Relaxed surfaces of HfTaC2 (R-3m)

Miller indices refer to the conventional cell with roughly a = 3.2 Å, c = 15.8 Å. A slab's termination, or an adsorbate's site, needn't be the most stable one. Unless it was free, the lattice is the bulk crystal's, which may come from another functional.

A (10-14) slab with C added as an adsorbate (C17Hf8Ta8), relaxed in RPBE with the first 16 atoms held:
33
Lattice="6.4666 0 0 0 6.4835 0 0 0 21.9279" pbc="T T F"
C 0 3.334 6.236
C 3.233 3.334 6.236
Hf 1.617 1.644 6.34
Hf 4.85 1.644 6.34
C 0 6.456 6.265
C 3.233 6.456 6.265
Ta 1.617 4.896 6.439
Ta 4.85 4.896 6.439
C 1.617 1.605 8.549
C 4.85 1.605 8.549
C 1.617 4.916 8.508
C 4.85 4.916 8.508
Ta 0 0.049 8.618
Ta 3.233 0.049 8.618
Hf 0 3.232 8.61
Hf 3.233 3.232 8.61
Ta 1.617 1.616 10.84
Ta 4.85 1.616 10.783
Hf 1.617 4.867 10.846
Hf 4.85 4.882 10.806
C 0.004 0.038 10.864
C 3.229 0.038 10.864
C 3.243 3.216 10.91
C 6.457 3.216 10.91
Ta 3.319 3.218 13.04
Ta 6.381 3.218 13.04
Hf 3.265 0.046 13.06
Hf 6.435 0.046 13.06
C 1.617 1.606 13.123
C 4.85 1.67 13.2
C 1.617 4.834 13.204
C 4.85 4.795 13.184
C 1.617 3.924 14.269

A (10-14) slab with C added as an adsorbate (C17Hf8Ta8), relaxed in RPBE with the first 16 atoms held:
33
Lattice="6.4666 0 0 0 6.4835 0 0 0 21.9279" pbc="T T F"
C 0 3.334 6.236
C 3.233 3.334 6.236
Hf 1.617 1.644 6.34
Hf 4.85 1.644 6.34
C 0 6.456 6.265
C 3.233 6.456 6.265
Ta 1.617 4.896 6.439
Ta 4.85 4.896 6.439
C 1.617 1.605 8.549
C 4.85 1.605 8.549
C 1.617 4.916 8.508
C 4.85 4.916 8.508
Ta 0 0.049 8.618
Ta 3.233 0.049 8.618
Hf 0 3.232 8.61
Hf 3.233 3.232 8.61
Ta 4.85 1.593 10.78
Hf 1.617 4.906 10.806
Hf 4.85 4.887 10.822
C 3.241 0.04 10.871
C 6.459 0.04 10.871
Ta 1.617 1.63 10.873
C 3.24 3.224 10.911
C 6.46 3.224 10.911
C 1.617 1.651 12.943
Ta 3.274 3.262 13.02
Ta 6.426 3.262 13.021
Hf 3.255 6.46 13.117
Hf 6.445 6.46 13.117
C 4.85 1.688 13.186
C 1.617 4.792 13.206
C 4.85 4.8 13.191
C 1.615 1.704 14.296

A (10-14) slab with C added as an adsorbate (C17Hf8Ta8), relaxed in RPBE with the first 16 atoms held:
33
Lattice="6.4666 0 0 0 6.4835 0 0 0 21.9279" pbc="T T F"
C 0 3.334 6.236
C 3.233 3.334 6.236
Hf 1.617 1.644 6.34
Hf 4.85 1.644 6.34
C 0 6.456 6.265
C 3.233 6.456 6.265
Ta 1.617 4.896 6.439
Ta 4.85 4.896 6.439
C 1.617 1.605 8.549
C 4.85 1.605 8.549
C 1.617 4.916 8.508
C 4.85 4.916 8.508
Ta 0 0.049 8.618
Ta 3.233 0.049 8.618
Hf 0 3.232 8.61
Hf 3.233 3.232 8.61
Ta 1.639 1.603 10.803
Ta 4.836 1.604 10.787
Hf 1.628 4.883 10.849
Hf 4.836 4.89 10.823
C 0.005 0.035 10.863
C 3.23 0.043 10.879
C 3.228 3.205 10.908
C 6.464 3.212 10.905
Ta 3.253 3.183 13.042
Ta 6.402 3.19 12.963
Hf 6.439 0.049 13.059
Hf 3.257 0.056 13.132
C 1.618 1.671 13.144
C 4.856 1.674 13.195
C 1.589 4.817 13.184
C 4.928 4.793 13.168
C 2.372 4.763 14.32
